Relaxed structures: R-3c IrF3(0001) on R-3c InF3(0001)

2 cells of IrF3(0001) on 2 of InF3(0001), with [1-210] along [11-20]; the film is strained by +4.0% and +4.0% in the plane and −5.4% along its normal. The learned potential PET-MAD placed the film on the substrate, for up to three pairs of terminations. DFT then relaxed up to 6 Å on each side of the interface, with the rest of the substrate held and the rest of the film rigid, and the same atoms of each slab alone.

The interface (96 F, 16 In and 16 Ir atoms), relaxed in r2SCAN+rVV10:
128
Lattice="-2.5413 4.4017 0 -7.6241 -4.4017 0 0 0 50.4" pbc="T T F"
F -7.574 -0.059 7.495
F -2.084 1.088 7.597
F -2.796 3.577 7.601
F -5.333 1.786 7.735
F -6.876 -2.542 7.755
F -4.351 -0.766 7.911
In -8.661 -1.655 8.347
In -2.245 -0.776 8.445
In -4.901 -2.673 8.502
F -8.604 -0.086 9.848
F -5.869 -1.537 10.036
F -0.878 1.467 10.007
F -3.448 3.019 9.995
F -3.274 -0.027 10.141
F -6.116 1.396 10.113
In -5.061 -0.015 11.22
In -0.014 0.021 11.265
F -6.756 -2.97 12.467
F -4.277 -1.467 12.467
F -6.756 0.036 12.467
F -1.673 0.036 12.467
F -4.215 1.431 12.467
F -1.736 2.934 12.467
In -5.083 -2.934 13.702
In -2.541 1.467 13.702
F -5.951 -1.503 14.937
F -8.43 0 14.937
F -3.347 0 14.937
F -5.951 1.503 14.937
F -0.868 1.503 14.937
F -3.409 2.898 14.937
In -7.624 -1.467 16.172
In -2.541 -1.467 16.172
F -6.819 -2.934 17.407
F -9.297 -1.431 17.407
F -4.215 -1.431 17.407
F -6.756 -0.036 17.407
F -1.673 -0.036 17.407
F -4.277 1.467 17.407
In -5.083 0 18.642
In 0 0 18.642
F -5.888 -1.467 19.877
F -8.492 0.036 19.877
F -3.409 0.036 19.877
F -5.951 1.431 19.877
F -0.868 1.431 19.877
F -3.347 2.934 19.877
In -5.083 -2.933 21.12
In -2.541 1.466 21.103
F -6.76 -2.873 22.343
F -4.17 -1.519 22.331
F -1.718 0.009 22.33
F -6.884 -0.011 22.372
F -4.19 1.515 22.357
F -1.694 2.873 22.372
In -7.661 -1.495 23.61
In -2.502 -1.444 23.579
F -5.965 -1.418 24.78
F -8.535 -0.047 24.842
F -3.415 -0.028 24.772
F -0.81 1.403 24.836
F -5.86 1.479 24.774
F -3.359 3.005 24.826
Ir -10.162 -0.003 26.022
In -5.082 0.003 26.002
F -4.274 -1.538 27.139
F -9.3 -1.44 27.141
F -1.679 0.028 27.13
F -4.168 1.484 27.13
F -6.79 -2.956 27.151
F -6.809 0.011 27.156
Ir -2.503 1.493 28.246
Ir -7.657 1.44 28.277
F -5.934 -1.47 29.348
F -3.36 0.011 29.313
F -5.942 1.463 29.336
F -3.374 2.944 29.335
F -8.451 -2.94 29.35
F -8.504 -0.012 29.371
Ir -7.623 -1.47 30.44
Ir -5.077 2.936 30.411
F -6.759 -2.934 31.514
F -4.232 -1.466 31.497
F -6.78 0.008 31.514
F -1.69 0.001 31.498
F -4.234 1.467 31.499
F -1.698 2.923 31.516
Ir -10.162 0 32.587
Ir -5.079 0 32.587
F -8.46 -2.927 33.662
F -5.939 -1.467 33.658
F -8.462 -0.008 33.659
F -3.379 -0.008 33.659
F -5.919 1.475 33.662
F -3.398 2.935 33.658
Ir -7.62 1.466 34.732
Ir -2.538 1.466 34.732
F -6.78 -2.944 35.803
F -4.238 -1.462 35.807
F -6.762 0 35.801
F -1.679 0 35.801
F -4.239 1.458 35.803
F -1.697 2.94 35.807
Ir -7.621 -1.467 36.877
Ir -5.079 2.935 36.877
F -5.92 -1.475 37.948
F -5.939 1.468 37.948
F -0.857 1.468 37.948
F -3.379 2.927 37.948
F -8.46 0.008 37.951
F -3.378 0.008 37.951
Ir -2.55 4.374 39.012
Ir -5.068 0.02 39.08
F -1.75 -0.112 40.017
F -1.752 2.829 40.02
F -6.838 -2.979 40.142
F -4.296 -1.499 40.132
F -4.093 1.424 40.241
F -6.718 0.097 40.258
Ir -5.156 -2.877 41.321
Ir -2.394 1.24 41.315
F -3.209 -0.137 42.287
F -6.325 -1.618 42.393
Ir -8.324 -1.72 42.547
F -0.824 0.69 42.48
F -6.19 1.628 42.452
F -8.406 0.238 42.664
F -2.739 2.555 42.796

The strained slab of R-3c IrF3(0001) alone (48 F and 16 Ir atoms), relaxed in r2SCAN+rVV10:
64
Lattice="-2.5413 4.4017 0 -7.6241 -4.4017 0 0 0 30.24" pbc="T T F"
F -8.679 -1.509 6.52
F -3.707 2.034 7.419
Ir -2.471 3.637 7.494
F -6.537 -3.466 7.752
F -4.321 -1.708 7.938
F -1.604 0.277 7.944
F -6.658 -0.019 8.082
Ir -7.558 1.329 9.009
Ir -2.487 1.709 8.989
F -3.253 0.06 10.131
F -5.908 1.534 10.138
F -5.933 -1.649 10.173
F -8.435 -0.087 10.161
F -0.932 1.476 10.247
F -3.382 2.999 10.238
Ir -7.601 -1.508 11.28
Ir -2.553 -1.421 11.265
F -4.247 -1.453 12.345
F -6.738 -0.02 12.33
F -6.749 -2.959 12.374
F -9.29 -1.461 12.378
F -1.704 0.008 12.399
F -4.274 1.477 12.358
Ir -10.159 -0.004 13.455
Ir -5.076 -0.004 13.455
F -8.457 -2.93 14.529
F -5.937 -1.47 14.525
F -8.459 -0.011 14.526
F -3.376 -0.011 14.526
F -5.916 1.472 14.529
F -3.395 2.931 14.525
Ir -7.617 1.463 15.599
Ir -2.535 1.463 15.599
F -6.777 -2.947 16.67
F -9.318 -1.466 16.674
F -4.236 -1.466 16.674
F -6.759 -0.004 16.669
F -1.676 -0.004 16.669
F -4.236 1.454 16.67
Ir -7.618 -1.471 17.744
Ir -5.076 2.931 17.744
F -5.918 -1.478 18.816
F -8.457 0.004 18.819
F -3.375 0.004 18.819
F -5.937 1.464 18.815
F -0.854 1.464 18.815
F -3.376 2.923 18.816
Ir -5.065 0.017 19.947
Ir -2.547 4.371 19.879
F -1.747 -0.115 20.885
F -1.749 2.826 20.887
F -6.835 -2.983 21.01
F -4.293 -1.502 20.999
F -6.715 0.093 21.126
F -4.091 1.42 21.108
Ir -5.153 -2.88 22.188
Ir -2.391 1.236 22.182
F -3.206 -0.141 23.154
F -6.322 -1.622 23.26
F -0.821 0.686 23.348
F -6.187 1.625 23.319
Ir -8.321 -1.724 23.414
F -8.404 0.235 23.532
F -2.736 2.551 23.664

The interface (96 F, 16 In and 16 Ir atoms), relaxed in r2SCAN+rVV10:
128
Lattice="-2.5413 4.4017 0 -7.6241 -4.4017 0 0 0 50.4" pbc="T T F"
F -7.574 -0.059 7.433
F -2.084 1.088 7.534
F -2.796 3.577 7.539
F -6.876 -2.542 7.692
F -5.333 1.786 7.672
F -4.351 -0.766 7.848
In -8.661 -1.655 8.284
In -4.901 -2.673 8.439
In -2.245 -0.776 8.382
F -8.604 -0.086 9.785
F -0.878 1.467 9.944
F -3.448 3.019 9.932
F -5.869 -1.537 9.973
F -3.274 -0.027 10.078
F -6.116 1.396 10.05
In -5.061 -0.015 11.157
In -0.014 0.021 11.202
F -6.756 -2.97 12.404
F -4.277 -1.467 12.404
F -6.756 0.036 12.404
F -1.673 0.036 12.404
F -4.215 1.431 12.404
F -1.736 2.934 12.404
In -5.083 -2.934 13.639
In -2.541 1.467 13.639
F -5.951 -1.503 14.874
F -8.43 0 14.874
F -3.347 0 14.874
F -5.951 1.503 14.874
F -0.868 1.503 14.874
F -3.409 2.898 14.874
In -7.624 -1.467 16.11
In -2.541 -1.467 16.11
F -6.819 -2.934 17.345
F -9.297 -1.431 17.345
F -4.215 -1.431 17.345
F -6.756 -0.036 17.345
F -1.673 -0.036 17.345
F -4.277 1.467 17.345
In -5.083 0 18.58
In 0 0 18.58
F -5.888 -1.467 19.815
F -8.492 0.036 19.815
F -3.409 0.036 19.815
F -5.951 1.431 19.815
F -0.868 1.431 19.815
F -3.347 2.934 19.815
In -2.543 1.47 21.043
In -7.62 1.466 21.051
F -6.845 -0.04 22.239
F -1.724 -0.004 22.247
F -6.742 -2.911 22.29
F -4.191 -1.519 22.289
F -4.176 1.516 22.325
F -1.682 2.859 22.322
In -7.622 -1.503 23.521
In -2.522 -1.435 23.517
F -5.967 -1.277 24.778
F -8.264 0.025 24.786
F -5.852 1.584 24.788
F -8.363 -2.89 24.859
F -3.131 0.101 24.852
F -3.444 3.153 24.863
In -6.637 0.215 26.101
Ir -1.56 0.178 26.111
F -7.506 -4.202 27.235
F -4.908 -2.639 27.211
F -7.544 -1.269 27.234
F -4.898 0.198 27.225
F -2.393 1.645 27.234
F -2.385 -1.259 27.252
Ir -9.215 -1.275 28.339
Ir -4.065 -1.227 28.366
F -8.346 -2.725 29.429
F -5.782 -1.239 29.423
F -8.362 0.214 29.402
F -5.79 1.684 29.439
F -3.272 3.155 29.436
F -3.22 0.223 29.463
Ir -6.643 -2.714 30.501
Ir -4.098 1.686 30.528
F -7.489 -4.181 31.587
F -4.947 -2.715 31.586
F -7.488 -1.244 31.588
F -2.417 -1.249 31.601
F -4.94 0.21 31.604
F -2.4 1.698 31.604
Ir -6.641 0.22 32.675
Ir -1.558 0.22 32.675
F -8.325 -2.712 33.747
F -5.8 -1.256 33.745
F -5.783 1.69 33.747
F -3.259 3.145 33.745
F -8.337 0.229 33.751
F -3.255 0.229 33.751
Ir -9.183 -1.246 34.821
Ir -4.1 -1.246 34.821
F -7.499 -4.183 35.895
F -4.944 -2.722 35.892
F -7.483 -1.235 35.891
F -2.4 -1.235 35.891
F -4.958 0.219 35.895
F -2.402 1.679 35.892
Ir -6.641 -2.714 36.965
Ir -4.1 1.687 36.965
F -8.337 -2.705 38.041
F -5.783 -1.245 38.036
F -8.341 0.211 38.035
F -3.259 0.211 38.035
F -5.796 1.696 38.041
F -3.242 3.157 38.036
Ir -1.55 0.25 39.101
Ir -6.654 0.201 39.169
F -7.431 -4.066 40.106
F -2.35 1.802 40.103
F -4.887 -2.684 40.226
F -2.345 -1.197 40.233
F -7.629 -1.201 40.334
F -5.005 0.122 40.346
Ir -4.029 -1.305 41.414
Ir -9.333 -1.021 41.4
F -8.526 0.352 42.381
F -5.537 -1.413 42.546
F -5.406 1.832 42.479
Ir -3.407 1.937 42.636
F -3.288 3.929 42.556
F -3.326 -0.019 42.758
F -1.369 2.067 42.882

The strained slab of R-3c IrF3(0001) alone (48 F and 16 Ir atoms), relaxed in r2SCAN+rVV10:
64
Lattice="-2.5413 4.4017 0 -7.6241 -4.4017 0 0 0 30.24" pbc="T T F"
F -4.313 -0.193 7.072
F -2.354 1.896 7.225
Ir -2.282 -0.047 7.288
F -7.756 -1.081 7.417
F -4.938 2.366 7.394
F -0.298 0.069 7.528
F -7.275 1.537 7.609
Ir -9.273 -1.206 8.546
Ir -3.935 -1.481 8.559
F -8.264 -2.619 9.589
F -5.632 -1.267 9.6
F -8.411 0.177 9.722
F -3.328 3.077 9.745
F -3.332 0.032 9.895
F -5.865 1.556 9.871
Ir -6.615 -2.675 10.746
Ir -4.113 1.613 10.866
F -7.505 -4.104 11.855
F -4.974 -2.715 11.919
F -2.379 -1.282 11.932
F -7.457 -1.215 11.854
F -2.384 1.675 11.877
F -4.928 0.152 11.961
Ir -6.638 0.221 12.988
Ir -1.555 0.221 12.988
F -8.321 -2.711 14.06
F -5.797 -1.256 14.058
F -8.334 0.23 14.064
F -3.251 0.23 14.064
F -5.78 1.69 14.06
F -3.255 3.146 14.058
Ir -9.18 -1.245 15.133
Ir -4.097 -1.245 15.133
F -7.496 -4.183 16.208
F -4.94 -2.722 16.205
F -7.479 -1.234 16.204
F -2.396 -1.234 16.204
F -4.955 0.219 16.208
F -2.399 1.68 16.205
Ir -6.638 -2.714 17.278
Ir -4.096 1.688 17.278
F -5.78 -1.244 18.349
F -8.338 0.211 18.348
F -3.255 0.211 18.348
F -3.238 3.158 18.349
F -8.334 -2.705 18.353
F -5.792 1.697 18.353
Ir -1.546 0.251 19.414
Ir -6.65 0.201 19.482
F -7.427 -4.065 20.419
F -2.347 1.803 20.416
F -4.883 -2.684 20.539
F -2.342 -1.197 20.546
F -7.625 -1.2 20.647
F -5.002 0.123 20.659
Ir -4.025 -1.304 21.726
Ir -9.329 -1.02 21.713
F -8.523 0.353 22.694
F -5.402 1.833 22.791
F -5.533 -1.412 22.858
Ir -3.404 1.938 22.949
F -3.285 3.93 22.869
F -3.323 -0.019 23.071
F -1.366 2.068 23.195
